Relaxed structures: amorphous SiO2/HfO2 with an oxide layer of 75% Ba and 25% Be

Each slab has the added oxide between SiO2 below and HfO2 above. Learned potentials melted, quenched and relaxed it. DFT then relaxed only its middle, for up to 12 steps.

A slab (Ba6Be2Hf24O104Si24), relaxed in r2SCAN:
160
Lattice="10.5 0 0 0 10.5 0 0 0 29" pbc="T T F"
O 0.8 4.905 5.167
O 2.121 7.28 5.151
O 0.813 2.128 5.512
O 10.127 7.461 5.522
O 3.674 9.359 5.456
O 4.831 1.484 5.561
O 3.021 3.514 5.628
Si 0.868 6.426 5.735
O 6.137 9.443 5.791
Si 1.425 3.586 5.915
O 0.05 10.174 5.925
Si 4.831 10.38 6.035
Si 3.241 7.932 6.123
Si 4.372 2.923 6.316
O 5.405 4.219 6.301
O 4.287 6.705 6.307
O 6.742 6.724 6.544
Si 9.913 8.779 6.476
Si 0.687 0.964 6.662
O 8.355 8.876 6.705
Si 6.857 8.357 6.787
Si 5.452 5.758 6.914
O 2.126 0.716 7.405
O 1.055 6.288 7.353
O 1.073 3.748 7.491
O 2.691 8.242 7.64
O 4.603 10.493 7.627
O 10.264 1.556 7.886
O 4.023 2.496 7.859
O 0.096 8.623 7.938
Si 1.317 7.613 8.243
Si 3.498 0.993 8.257
O 6.269 8.581 8.273
O 5.309 5.519 8.521
Si 0.381 2.865 8.645
O 9.509 3.724 9.194
Si 7.091 8.633 9.665
O 8.705 8.855 9.674
O 3.556 0.911 9.841
O 1.436 7.105 9.761
O 7.761 1.87 9.851
O 1.26 2.507 9.863
Si 6.071 5.73 9.974
Si 8.335 3.353 10.229
O 7.049 4.449 10.233
O 6.842 7.117 10.205
Ba 3.235 3.471 10.474
O 6.574 9.944 10.496
Si 7.441 0.78 11.028
O 0.651 9.205 11.045
O 4.855 5.77 11.129
Si 9.496 9.219 11.056
Si 1.512 7.809 11.211
O 8.905 0.158 11.546
O 3.113 7.913 11.537
O 8.79 3.246 11.808
Ba 4.364 0.03 12.127
O 6.531 1.494 12.103
O 9.101 8.025 12.053
Si 4.247 6.906 12.214
O 0.833 3.822 12.4
O 0.892 6.934 12.399
O 5.417 7.921 12.584
O 9.221 5.511 12.754
Si 9.818 3.995 12.868
Si 9.854 6.961 13.002
O 3.373 3.158 13.093
Be 2.038 3.844 13.311
Ba 5.941 3.624 13.422
O 3.586 6.049 13.407
O 7.463 9.185 13.772
Si 6.331 8.11 14.024
O 5.166 1.223 14.384
O 9.586 3.511 14.422
O 9.842 7.355 14.542
Ba 8.921 0.419 14.625
O 6.586 6.64 14.58
O 1.733 4.608 14.706
Si 2.8 5.89 14.882
O 5.19 8.997 14.863
O 2.09 7.232 15.328
Si 5.371 0.013 15.425
Ba 3.235 2.426 15.725
O 3.868 5.304 15.946
O 0.207 9.743 16.074
Hf 0.301 7.744 16.205
O 6.746 0.338 16.259
Hf 0.126 3.876 16.26
O 4.031 0.137 16.365
O 0.455 1.896 16.478
Ba 7.265 5.955 16.966
O 0.339 5.748 17.09
O 9.012 3.833 17.443
O 9.137 7.793 17.367
O 5.203 3.72 17.667
O 1.979 3.782 17.652
Hf 0.422 0.295 17.816
O 1.916 9.103 17.881
Hf 3.682 5.102 17.969
O 5.559 9.136 18.016
O 8.961 10.268 18.157
Hf 6.997 0.174 18.267
Hf 3.741 10.206 18.26
O 2.326 1.142 18.564
O 4.956 6.448 18.553
Be 0.639 5.76 18.729
O 2.23 6.229 18.866
O 5.095 1.07 18.961
O 7.454 1.968 18.983
O 10.461 1.887 19.23
Hf 8.958 3.27 19.35
Hf 9.014 8.338 19.285
Hf 1.751 2.883 19.432
Hf 5.65 2.972 19.421
O 7.47 7.05 19.375
O 0.016 6.992 19.517
Hf 5.733 7.909 19.58
Hf 1.765 8.042 19.589
O 3.686 3.898 19.838
O 0.275 4.387 19.805
O 0.288 9.514 19.923
O 7.208 4.241 19.969
O 3.693 9.03 19.96
O 7.211 9.523 19.986
O 1.972 3.014 21.595
O 5.469 3.016 21.597
O 8.971 3.01 21.599
O 1.971 8.262 21.611
O 5.47 8.264 21.611
O 8.97 8.26 21.61
O 1.972 0.288 21.799
O 5.474 0.288 21.801
O 8.972 0.283 21.804
O 1.971 5.54 21.796
O 5.477 5.54 21.801
O 8.974 5.538 21.797
Hf 0.222 4.426 22.081
Hf 3.723 4.428 22.081
Hf 7.224 4.426 22.085
Hf 0.223 9.674 22.095
Hf 3.722 9.675 22.095
Hf 7.221 9.674 22.097
Hf 1.973 1.765 23.181
Hf 5.473 1.764 23.182
Hf 8.973 1.76 23.183
Hf 1.973 7.007 23.19
Hf 5.474 7.009 23.192
Hf 8.974 7.006 23.19
O 0.223 0.616 23.613
O 3.723 0.617 23.611
O 7.223 0.615 23.616
O 0.225 3.055 23.552
O 3.719 3.056 23.552
O 7.218 3.053 23.554
O 0.222 5.86 23.612
O 3.722 5.861 23.61
O 7.228 5.86 23.615
O 0.223 8.302 23.567
O 3.721 8.302 23.567
O 7.218 8.3 23.568

A slab (Ba6Be2Hf24O104Si24), relaxed in r2SCAN:
160
Lattice="10.5 0 0 0 10.5 0 0 0 29" pbc="T T F"
O 8.537 1.519 5.109
O 7.627 9.33 5.146
O 7.318 6.586 5.211
O 9.685 7.836 5.341
O 8.149 4.062 5.384
O 0.241 3.421 5.452
O 1.026 5.926 5.616
Si 7.677 0.293 5.84
Si 9.214 2.897 5.769
O 5.529 4.662 5.756
Si 8.112 7.9 5.776
Si 7.079 5.138 5.946
O 2.837 4.144 6.003
Si 0.442 7.311 6.194
O 6.146 0.677 6.274
Si 1.261 4.443 6.253
O 1.574 8.473 6.46
Si 4.309 4.074 6.682
O 4.557 2.524 6.994
O 8.451 0.153 7.258
O 9.367 2.627 7.366
O 7.882 7.853 7.397
O 7.405 5.312 7.538
Si 5.653 1.527 7.593
O 10.353 6.924 7.645
O 3.285 7.091 7.758
Si 2.449 8.462 7.844
O 0.984 4.418 7.873
Si 8.473 1.536 8.126
O 4.376 4.827 8.117
O 7.002 2.208 8.196
O 3.362 9.729 8.191
Si 7.291 6.694 8.386
O 5.745 7.101 8.534
Si 4.351 6.326 8.692
O 5.082 0.863 8.926
O 1.498 8.325 9.133
Si 0.241 7.314 9.198
Si 3.697 0.211 9.437
Si 0.399 4.367 9.402
O 8.805 1.097 9.627
O 9.418 3.908 9.616
O 2.519 1.256 9.696
O 7.802 6.446 9.886
O 0.6 5.93 9.954
O 9.678 8.185 10.039
O 4.037 6.274 10.274
O 1.459 3.554 10.366
Ba 7.225 3.806 10.582
O 6.383 8.537 10.783
O 4.085 9.962 10.813
Si 1.79 2.061 10.952
Si 9.291 0.989 11.17
O 0.368 1.267 11.205
Si 7.199 7.216 11.211
Si 9.691 8.5 11.656
Si 5.181 9.171 11.7
O 9.103 10.008 11.782
O 6.163 6.138 11.865
Si 4.471 6.361 11.878
O 8.341 2 12.022
O 8.436 7.517 12.201
O 2.563 1.969 12.309
O 4.316 7.942 12.324
O 0.529 8.188 12.416
O 9.242 4.334 12.757
Ba 1.163 5.309 12.775
O 3.714 5.369 12.786
O 5.865 10.061 12.82
Si 8.654 2.991 13.393
Ba 1.923 10.212 13.448
O 9.65 1.955 14.195
O 7.355 3.373 14.248
Si 6.299 9.776 14.414
O 7.699 0.152 14.619
Ba 8.123 6.183 14.679
O 6.456 8.23 14.781
O 10.351 10.162 15.119
Si 9.144 0.725 15.165
O 0.148 5.604 15.158
O 5.099 10.488 15.236
O 1.636 8.3 15.812
Be 0.225 8.973 15.989
Ba 6.266 2.103 16.159
O 8.838 1.325 16.621
Hf 0.947 6.556 16.564
O 9.753 7.981 16.703
Ba 4.177 8.591 16.7
O 2.652 5.71 17.26
O 5.01 3.048 18.347
O 2.54 10.237 18.348
O 5.209 10.445 18.336
O 7.713 3.14 18.35
O 10.498 6.149 18.39
O 7.845 6.403 18.358
O 7.833 9.935 18.365
O 2.52 2.915 18.466
O 10.322 10.027 18.477
O 10.23 3.034 18.555
Hf 8.995 8.332 18.618
Hf 9.033 1.245 18.66
Hf 3.673 4.666 18.659
O 4.707 6.624 18.744
Hf 3.699 1.257 18.91
Hf 8.945 4.685 18.904
Be 3.907 7.659 19.655
O 2.398 7.933 19.741
Hf 1.25 9.987 19.87
Hf 6.398 10.047 19.886
Hf 1.134 2.943 19.989
Hf 6.363 3.031 19.953
Hf 6.419 6.512 19.963
O 7.538 1.283 20.079
O 2.283 4.854 20.078
Hf 1.06 6.465 20.085
O 7.494 8.22 20.117
O 7.533 4.764 20.328
O 10.304 8.185 20.331
O 2.308 1.226 20.389
O 10.314 1.23 20.39
O 5.004 4.697 20.391
O 5.026 1.331 20.478
O 10.243 4.743 20.512
O 4.983 8.348 20.47
O 0.939 3 22.119
O 6.186 3.005 22.098
O 0.937 6.505 22.122
O 6.184 6.509 22.101
O 0.938 10.007 22.12
O 6.184 10.016 22.097
O 3.657 3.007 22.302
O 8.911 3.002 22.306
O 3.655 6.509 22.298
O 8.912 6.506 22.309
O 3.655 10.008 22.3
O 8.911 10.005 22.304
Hf 4.774 1.258 22.581
Hf 10.029 1.254 22.601
Hf 4.773 4.758 22.582
Hf 10.026 4.753 22.603
Hf 4.772 8.26 22.579
Hf 10.027 8.256 22.603
Hf 2.193 3.004 23.701
Hf 7.434 3.003 23.687
Hf 2.194 6.506 23.701
Hf 7.434 6.506 23.688
Hf 2.193 10.006 23.702
Hf 7.435 10.007 23.685
O 0.898 1.258 24.078
O 3.342 1.255 24.118
O 6.142 1.262 24.057
O 8.584 1.253 24.12
O 0.896 4.755 24.078
O 3.341 4.758 24.116
O 6.141 4.76 24.055
O 8.581 4.753 24.119
O 0.898 8.257 24.078
O 3.342 8.256 24.117
O 6.142 8.265 24.051
O 8.582 8.257 24.121

A slab (Ba6Be2Hf24O104Si24), relaxed in r2SCAN:
160
Lattice="10.5 0 0 0 10.5 0 0 0 29" pbc="T T F"
O 0.289 7.352 5.261
O 8.168 8.371 5.26
O 7.539 0.433 5.42
O 5.524 9.154 5.391
O 8.546 5.795 5.469
O 2.95 8.216 5.466
O 7.878 3.098 5.795
Si 9.219 7.242 5.794
Si 7.068 9.426 5.861
O 3.415 0.221 6.122
Si 4.06 9.236 6.121
O 9.895 1.526 6.188
O 10.325 4.081 6.166
Si 1.636 7.568 6.188
Si 8.265 1.59 6.297
O 1.94 2.366 6.315
Si 8.732 4.411 6.288
Si 0.412 2.685 6.731
O 2.099 6.208 6.96
Si 2.875 1.327 7.166
O 9.375 7.399 7.412
O 1.203 8.597 7.377
O 7.112 9.356 7.493
O 4.313 8.902 7.672
O 4.19 2.051 7.811
O 8.316 4.594 7.832
O 7.849 1.303 7.875
O 9.588 9.929 8.125
Si 10.303 8.498 8.175
O 1.874 0.763 8.356
O 0.317 2.795 8.36
O 5.764 4.244 8.361
O 3.12 4.274 8.386
Si 2.657 5.803 8.435
Si 8.041 10.284 8.461
Si 4.426 3.384 8.714
O 3.954 6.67 8.891
Si 7.255 4.431 9.044
Si 4.305 8.23 9.089
Si 0.953 1.753 9.405
O 1.361 5.795 9.389
O 0.194 8.077 9.718
O 5.775 8.152 9.761
O 7.781 3.209 10.014
O 3.324 9.146 9.97
O 7.807 10.148 10.006
O 7.045 5.714 10.068
O 10.074 1.487 10.313
O 4.544 2.886 10.269
O 1.981 2.375 10.485
Si 0.903 6.806 10.548
Si 6.325 7.009 10.804
Si 9.01 2.585 10.957
Si 3.374 2.292 11.307
O 2.285 6.996 11.397
O 3.68 0.683 11.535
O 4.934 6.412 11.515
Si 2.907 9.706 11.458
O 10.271 6.414 11.575
O 9.7 3.804 11.682
Ba 6.099 10.175 11.693
O 1.405 9.794 11.828
O 7.211 7.746 11.877
O 8.145 1.703 12.102
Ba 9.536 9.137 12.051
Be 9.666 5.206 12.284
Si 3.619 7.064 12.327
O 3.871 8.712 12.409
O 3.574 3.124 12.633
Ba 6.072 4.195 12.642
O 9.013 5.486 13.63
Si 7.902 1.55 13.729
O 3.55 6.366 13.736
O 6.299 1.324 13.839
O 8.838 0.352 14.323
O 1.02 1.286 14.644
O 8.39 2.845 14.565
Ba 2.568 4.132 14.791
O 6.239 5.3 14.812
Si 9.337 6.272 14.962
O 0.493 6.511 15.077
O 8.654 7.742 15.12
O 4.028 9.889 15.178
Hf 9.965 1.972 15.547
Ba 5.083 7.568 15.607
Hf 2.291 0.191 15.7
Hf 5.337 0.882 15.652
O 3.518 1.819 15.828
O 0.567 9.11 15.86
O 6.782 9.897 15.911
O 0.388 3.563 16.129
O 6.121 2.77 16.214
Hf 8.679 9.47 16.19
O 8.898 5.35 16.297
Si 0.953 7.581 16.258
Hf 7.002 4.544 16.352
O 2.453 7.46 16.821
O 9.443 0.818 17.093
O 5.853 5.657 17.51
O 0.059 6.918 17.507
O 2.123 0.374 17.621
Be 6.657 2.207 17.562
Hf 0.084 4.728 17.729
O 5.681 1.014 17.764
O 2.023 4.989 17.776
O 8.687 8.76 18.015
O 7.886 2.903 18.093
O 5.985 8.47 18.437
Ba 2.896 2.832 18.909
O 0.056 3.139 18.883
Hf 2.227 6.771 18.939
Hf 9.289 1.64 19.092
O 3.442 8.373 19.09
Hf 5.761 6.695 19.186
Hf 5.773 10.224 19.23
Hf 9.494 7.494 19.268
Hf 2.142 9.876 19.301
O 0.816 8.377 19.44
O 7.555 0.485 19.731
O 0.344 5.837 19.675
O 3.947 5.796 19.693
O 7.666 6.28 19.654
O 3.939 0.429 19.782
O 0.432 0.556 19.757
O 2.246 1.935 21.365
O 5.743 1.932 21.364
O 9.246 1.93 21.363
O 2.239 7.183 21.359
O 5.745 7.181 21.361
O 9.248 7.18 21.361
O 2.244 4.657 21.555
O 5.746 4.655 21.555
O 9.245 4.652 21.551
O 2.246 9.909 21.556
O 5.745 9.905 21.553
O 9.245 9.904 21.552
Hf 0.496 0.525 21.846
Hf 3.996 0.525 21.848
Hf 7.496 0.522 21.846
Hf 0.494 5.774 21.843
Hf 3.995 5.772 21.843
Hf 7.497 5.772 21.844
Hf 2.244 3.189 22.948
Hf 5.745 3.187 22.947
Hf 9.245 3.188 22.946
Hf 2.243 8.437 22.944
Hf 5.744 8.438 22.943
Hf 9.245 8.437 22.944
O 0.495 1.897 23.319
O 3.996 1.898 23.32
O 7.494 1.896 23.315
O 0.494 7.146 23.317
O 3.991 7.147 23.311
O 7.497 7.146 23.314
O 0.493 4.339 23.373
O 3.994 4.339 23.373
O 7.496 4.338 23.374
O 0.494 9.588 23.373
O 3.995 9.588 23.373
O 7.494 9.587 23.372

A slab (Ba6Be2Hf24O104Si24), relaxed in r2SCAN:
160
Lattice="10.5 0 0 0 10.5 0 0 0 29" pbc="T T F"
O 8.62 4.161 5.141
O 5.714 4.137 5.333
O 0.747 5.16 5.299
O 2.702 7.331 5.426
O 5.277 7.773 5.613
O 3.892 2.138 5.761
Si 7.195 4.681 5.811
O 7.341 6.293 5.75
O 3.81 9.864 5.938
Si 10.064 4.243 5.96
O 3.202 4.806 6.049
Si 2.022 5.938 6.016
Si 4.367 3.67 6.184
Si 3.845 8.242 6.181
O 0.061 2.708 6.31
O 7.486 8.92 6.399
Si 6.628 7.547 6.467
O 9.301 0.423 6.579
Si 3.911 0.792 6.719
Si 8.727 9.537 7.23
O 7.202 4.192 7.349
O 9.757 8.275 7.312
Si 9.943 1.676 7.434
O 9.688 4.899 7.412
O 1.394 6.51 7.398
O 2.667 0.768 7.729
O 5.21 1.019 7.715
O 4.679 3.568 7.773
O 3.847 7.892 7.785
O 6.277 7.185 8.034
Si 0.535 7.675 8.119
Si 8.517 4.153 8.269
O 8.979 2.593 8.386
O 1.433 8.998 8.363
O 0.371 0.977 8.565
Si 5.148 2.332 8.701
O 8.257 10.079 8.681
Si 1.675 0.043 8.767
Si 4.896 7.31 8.891
O 8.399 5.278 9.457
O 4.158 6.011 9.493
O 0.159 6.925 9.493
O 6.429 2.74 9.61
O 3.884 2.041 9.754
Si 9.258 6.497 10.2
O 8.546 7.983 10.226
O 5.298 8.241 10.156
Si 8.4 9.601 10.234
O 1.792 10.368 10.4
O 9.628 0.051 10.856
O 1.223 2.215 10.888
Si 2.85 2.559 10.898
O 3.03 4.144 10.998
Si 4.112 5.389 11.016
Si 6.522 3.462 11.097
O 5.64 4.796 11.169
O 7.101 9.859 11.195
Si 0.623 0.692 11.274
O 8.03 3.588 11.63
Si 5.931 8.671 11.622
O 9.543 5.938 11.651
O 5.826 2.404 12.109
O 3.674 6.382 12.149
Be 8.585 4.917 12.24
O 3.297 1.822 12.307
Ba 2.378 8.389 12.427
O 6.728 7.587 12.518
O 4.742 9.273 12.497
O 0.675 0.476 12.848
Si 4.66 2.09 13.176
Ba 8.054 1.276 13.343
O 8.055 5.381 13.597
Be 7.612 6.897 13.552
O 5.311 0.919 14.05
O 4.173 3.157 14.331
Ba 1.576 2.245 14.451
O 8.066 7.817 14.767
O 9.651 2.808 14.975
O 6.907 2.959 14.951
Ba 5.372 8.961 15.025
O 2.534 7.998 15.202
Hf 8.287 4.312 15.297
O 9.819 5.857 15.779
O 10.369 8.436 15.847
Hf 5.334 2.135 15.863
Si 9.103 7.338 15.886
O 6.836 5.6 15.998
O 3.579 0.993 16.161
O 6.527 0.614 16.348
Si 1.423 8.129 16.329
Ba 3.394 5.344 16.357
Ba 10.109 0.604 17.149
O 5.215 3.629 17.38
O 1.375 6.864 17.355
O 8.573 7.133 17.457
O 1.698 9.302 17.464
O 1.213 4.187 17.616
O 8.557 4.327 17.674
O 4.935 9.266 17.812
Hf 10.296 5.57 17.933
Hf 6.741 5.685 17.933
O 4.948 6.5 17.867
O 8.266 9.702 17.922
Hf 3.258 0.156 17.951
Hf 6.516 0.13 18.288
O 1.896 1.497 18.333
O 4.709 1.224 18.825
O 7.075 1.913 19.021
O 10.028 2.003 19.159
Hf 1.351 3.091 19.302
Hf 5.063 3.091 19.322
Hf 8.526 3.175 19.413
O 10.253 7.012 19.375
O 6.871 7.095 19.411
Hf 4.873 7.915 19.375
Hf 1.497 8.166 19.43
Hf 8.577 8.34 19.355
O 3.088 7.034 19.639
O 3.25 3.882 19.729
O 6.66 4.391 19.74
O 10.228 4.465 19.805
O 10.281 9.495 19.85
O 3.113 9.59 19.8
O 6.678 9.509 19.941
O 1.462 3.139 21.486
O 4.96 3.144 21.483
O 8.469 3.138 21.485
O 1.465 8.388 21.493
O 4.964 8.392 21.491
O 8.473 8.387 21.494
O 1.461 0.416 21.689
O 4.962 0.418 21.683
O 8.465 0.414 21.687
O 1.463 5.666 21.686
O 4.965 5.67 21.678
O 8.465 5.667 21.683
Hf 3.214 4.556 21.967
Hf 6.714 4.557 21.966
Hf 10.214 4.553 21.971
Hf 3.211 9.804 21.976
Hf 6.712 9.805 21.975
Hf 10.214 9.802 21.98
Hf 1.462 1.893 23.073
Hf 4.961 1.893 23.067
Hf 8.463 1.891 23.072
Hf 1.465 7.139 23.078
Hf 4.966 7.14 23.073
Hf 8.467 7.138 23.077
O 3.211 3.188 23.442
O 6.71 3.187 23.438
O 10.212 3.187 23.447
O 3.213 8.436 23.45
O 6.716 8.436 23.447
O 3.212 0.748 23.498
O 6.71 0.747 23.496
O 10.211 0.745 23.502
O 3.218 5.993 23.495
O 6.714 5.994 23.494
O 10.213 5.992 23.499
O 10.217 8.434 23.456

A slab (Ba6Be2Hf24O104Si24), relaxed in r2SCAN:
160
Lattice="10.5 0 0 0 10.5 0 0 0 29" pbc="T T F"
O 6.755 5.609 5.231
O 3.919 6.022 5.222
O 9.316 6.219 5.239
O 10.026 8.776 5.238
O 8.464 3.611 5.406
O 1.366 6.71 5.404
O 8.96 0.891 5.62
Si 8.218 5.173 5.805
Si 10.4 7.28 5.806
O 2.693 2.35 5.918
Si 5.292 5.45 5.905
O 5.055 3.831 5.972
O 0.951 0.298 6.086
Si 9.948 10.167 6.088
Si 8.991 2.382 6.325
Si 2.692 6.386 6.256
O 4.995 1.237 6.613
Si 4.161 2.634 6.59
O 0.071 2.704 6.597
Si 1.38 1.749 6.684
O 3.12 7.67 7.15
O 5.299 9.043 7.224
O 2.547 5.173 7.349
O 5.401 6.365 7.272
O 8.339 5.241 7.424
O 10.437 7.407 7.436
O 9.418 9.768 7.586
Si 5.199 0.071 7.739
O 8.08 2.36 7.679
Si 4.609 7.704 7.807
O 3.86 3.095 8.112
O 1.715 1.569 8.247
O 6.625 0.3 8.447
Si 9.597 8.398 8.436
O 3.906 0.121 8.717
Si 3.162 4.442 8.677
O 8.208 7.57 8.705
Si 8.342 5.941 8.865
Si 7.436 1.607 8.955
Si 2.516 0.626 9.318
O 9.831 5.566 9.425
O 4.677 7.759 9.412
O 1.845 4.376 9.602
O 4.211 5.252 9.62
O 10.318 2.946 9.722
O 1.717 9.746 9.678
O 7.214 5.282 9.777
O 8.59 0.954 9.875
O 6.502 2.418 10.014
O 9.935 8.766 9.974
Si 0.322 4.452 10.086
Si 4.316 6.614 10.556
O 2.734 1.356 10.716
Si 9.682 1.849 10.724
Si 0.556 9.629 10.791
O 0.111 0.62 11.231
Ba 7.07 9.42 11.335
Si 6.945 5.479 11.359
O 5.767 6.584 11.447
Si 6.145 2.58 11.62
O 3.185 6.971 11.557
O 4.774 10.253 11.647
O 0.283 4.879 11.656
O 9.037 2.741 11.833
Si 3.795 1.007 11.939
O 4.579 2.462 11.907
O 8.301 6.043 12.038
O 6.561 4.098 12.083
O 0.805 8.834 12.171
O 6.857 1.58 12.678
Si 9.683 5.446 12.71
O 3.096 0.744 13.348
O 10.345 6.739 13.448
Si 10.378 8.38 13.489
Ba 3.364 8.549 13.534
O 8.891 9.005 13.459
Hf 8.343 2.576 13.775
O 9.422 4.381 13.877
O 9.345 0.999 14.156
Be 8.532 10.209 14.499
O 0.762 8.78 14.747
Ba 1.198 1.087 15.052
Ba 1.325 4.898 15.272
O 7.442 2.973 15.441
Ba 5.179 1.403 15.452
O 7.432 10.224 15.506
O 2.519 7.038 15.941
O 2.884 2.967 15.989
Be 1.731 8.448 16.007
O 2.754 9.756 16.026
Ba 8.131 6.639 16.564
O 9.74 4.423 17.037
O 9.236 8.723 17.309
O 9.217 1.299 17.354
Hf 8.174 3.096 17.431
O 6.492 8.543 17.462
Hf 7.851 10.135 17.547
O 6.643 1.492 17.591
O 6.883 4.67 17.561
O 1.248 8.413 17.581
O 1.327 1.325 17.669
O 1.84 4.891 17.78
Hf 2.655 2.931 17.96
Hf 2.649 6.819 18.003
Hf 2.51 10.11 17.994
O 3.907 1.06 18.076
O 4.515 6.294 18.383
O 3.636 8.628 18.716
O 4.348 3.39 18.889
O 9.483 6.53 18.899
Hf 0.051 4.835 19.011
Hf 10.339 1.335 19.147
Hf 5.754 4.878 19.141
Hf 5.548 8.203 19.115
Hf 10.271 8.391 19.067
Hf 5.509 1.55 19.209
O 9.341 3.154 19.218
O 9.156 10.156 19.367
O 6.348 10.138 19.548
O 1.369 3.066 19.608
O 1.429 6.676 19.623
O 1.257 10.111 19.627
O 6.735 3.091 19.693
O 6.683 6.633 19.701
O 0.158 1.373 21.288
O 5.408 1.368 21.29
O 0.161 4.874 21.289
O 5.412 4.869 21.29
O 0.165 8.366 21.291
O 5.413 8.374 21.293
O 2.683 1.368 21.483
O 7.932 1.369 21.487
O 2.686 4.869 21.485
O 7.936 4.87 21.484
O 2.691 8.368 21.484
O 7.939 8.367 21.486
Hf 1.569 3.119 21.771
Hf 6.818 3.119 21.774
Hf 1.571 6.619 21.774
Hf 6.822 6.618 21.774
Hf 1.571 10.117 21.77
Hf 6.819 10.117 21.775
Hf 4.154 1.367 22.872
Hf 9.403 1.369 22.872
Hf 4.154 4.866 22.874
Hf 9.406 4.869 22.873
Hf 4.157 8.367 22.875
Hf 9.408 8.367 22.874
O 0.196 3.121 23.24
O 5.445 3.118 23.242
O 0.199 6.618 23.246
O 5.449 6.616 23.243
O 0.198 10.12 23.238
O 5.449 10.119 23.248
O 3.005 3.116 23.3
O 8.255 3.12 23.301
O 3.007 6.619 23.304
O 8.259 6.618 23.303
O 3.006 10.116 23.299
O 8.257 10.117 23.301

A slab (Ba6Be2Hf24O104Si24), relaxed in r2SCAN:
160
Lattice="10.5 0 0 0 10.5 0 0 0 29" pbc="T T F"
O 10.09 9.16 5.094
O 9.346 1.275 5.178
O 10.116 6.56 5.163
O 9.196 4.045 5.309
O 2.081 8.043 5.403
Si 0.441 7.893 5.675
O 7.469 5.895 5.844
Si 9.2 10.285 5.87
Si 9.087 5.543 5.955
O 4.703 9.292 5.994
O 7.614 9.796 5.966
Si 9.341 2.633 6.099
O 5.853 1.203 6.16
O 4.55 5.86 6.15
Si 3.198 8.731 6.475
Si 6.062 10.117 6.505
O 5.995 3.833 6.621
Si 6.083 5.442 6.617
O 0.166 2.857 7.001
Si 6.465 2.39 7.103
O 8.076 2.392 7.078
O 2.293 9.936 7.07
O 0.282 7.858 7.317
O 10.027 10.475 7.275
O 1.754 5.787 7.418
Si 3.392 6.002 7.352
O 9.614 5.577 7.531
O 3.493 7.612 7.628
Si 1.002 10.329 7.969
O 6.267 6.156 8.06
Si 0.398 6.431 8.127
O 6.15 9.936 8.122
O 3.85 4.76 8.321
Si 0.568 2.601 8.543
O 1.461 1.271 8.551
O 6.029 2.026 8.621
O 1.463 3.785 9.192
Si 6.232 0.567 9.303
O 0.771 9.47 9.329
O 9.71 2.388 9.393
Si 3.008 4.13 9.595
Si 6.644 5.993 9.649
O 0.216 6.608 9.686
O 8.006 6.836 9.936
O 7.731 0.578 9.951
O 3.687 2.8 10.156
O 6.933 4.478 10.193
O 5.041 0.45 10.384
Si 8.925 1.529 10.508
O 5.398 6.56 10.525
O 3 5.359 10.668
Si 9.443 6.917 10.671
Si 0.238 9.622 10.83
O 10.027 0.543 11.205
Si 4.426 1.768 11.205
O 9.643 8.46 11.172
Si 7.016 3.562 11.541
Si 4.115 6.222 11.471
O 8.357 2.625 11.563
O 5.786 2.554 11.652
O 1.484 9.49 11.839
O 9.589 5.865 11.867
O 3.537 7.675 11.937
O 3.559 1.358 12.44
Si 2.242 8.324 12.689
O 4.523 5.318 12.758
O 7.019 4.393 12.933
O 1.143 7.176 12.9
Si 0.102 5.893 13.169
O 1.009 4.634 13.456
Si 5.861 5.305 13.723
Ba 1.788 2.351 13.905
O 6.409 6.781 13.901
Ba 5.666 9.212 14.016
O 2.655 9 14.065
O 7.787 10.461 14.131
O 9.789 6.403 14.443
Ba 9.724 9.105 14.394
Ba 7.58 2.174 14.982
O 5.63 4.529 15.133
Be 2.854 9.533 15.498
O 3.01 0.542 15.75
O 9.915 2.797 15.823
Ba 1.694 6.076 15.928
O 3.196 3.606 16.128
Ba 7.875 6.325 16.051
O 6.531 8.477 16.346
Be 4.753 4.006 16.377
O 3.063 8.414 16.511
O 10.141 7.981 16.681
Hf 3.262 1.913 17.119
O 5.359 2.524 17.051
O 1.272 1.762 17.73
Hf 10.087 3.007 17.706
O 5.107 4.869 17.847
O 0.78 4.66 17.906
O 8.137 2.11 17.96
O 8.301 4.617 18.081
O 4.778 10.134 18.102
Hf 6.535 8.871 18.188
O 8.337 9.972 18.152
Hf 6.617 3.403 18.421
Hf 3.22 8.654 18.427
O 1.3 9.534 18.433
Hf 9.878 8.597 18.465
O 7.933 7.432 18.703
O 2.679 6.752 18.855
O 5.048 7.655 19.033
O 3.259 1.77 19.223
Hf 4.597 5.777 19.542
Hf 1.284 0.708 19.576
O 10.097 1.862 19.6
Hf 1.248 5.488 19.638
O 10.292 6.951 19.567
Hf 8.329 0.825 19.658
Hf 8.496 5.797 19.717
Hf 4.839 0.697 19.82
O 6.412 2.029 19.849
O 6.523 4.858 20.074
O 10.001 4.524 20.25
O 3.048 4.614 20.201
O 3.128 9.881 20.211
O 9.98 9.941 20.195
O 6.58 9.954 20.159
O 1.287 0.585 21.831
O 4.798 0.579 21.835
O 8.298 0.584 21.833
O 1.282 5.832 21.828
O 4.798 5.829 21.83
O 8.286 5.835 21.831
O 1.287 3.309 22.022
O 4.79 3.303 22.02
O 8.288 3.308 22.024
O 1.293 8.559 22.018
O 4.795 8.556 22.023
O 8.294 8.557 22.028
Hf 3.039 4.422 22.309
Hf 6.539 4.426 22.314
Hf 10.036 4.427 22.312
Hf 3.043 9.675 22.315
Hf 6.546 9.675 22.317
Hf 10.043 9.679 22.315
Hf 1.288 1.842 23.413
Hf 4.791 1.841 23.415
Hf 8.29 1.841 23.414
Hf 1.29 7.092 23.408
Hf 4.792 7.089 23.412
Hf 8.292 7.089 23.416
O 3.04 0.55 23.782
O 6.547 0.551 23.786
O 10.043 0.551 23.789
O 3.039 2.991 23.84
O 6.536 2.992 23.843
O 10.038 2.993 23.841
O 3.04 5.8 23.774
O 6.541 5.8 23.788
O 10.037 5.801 23.784
O 3.04 8.239 23.84
O 6.54 8.241 23.845
O 10.046 8.242 23.841
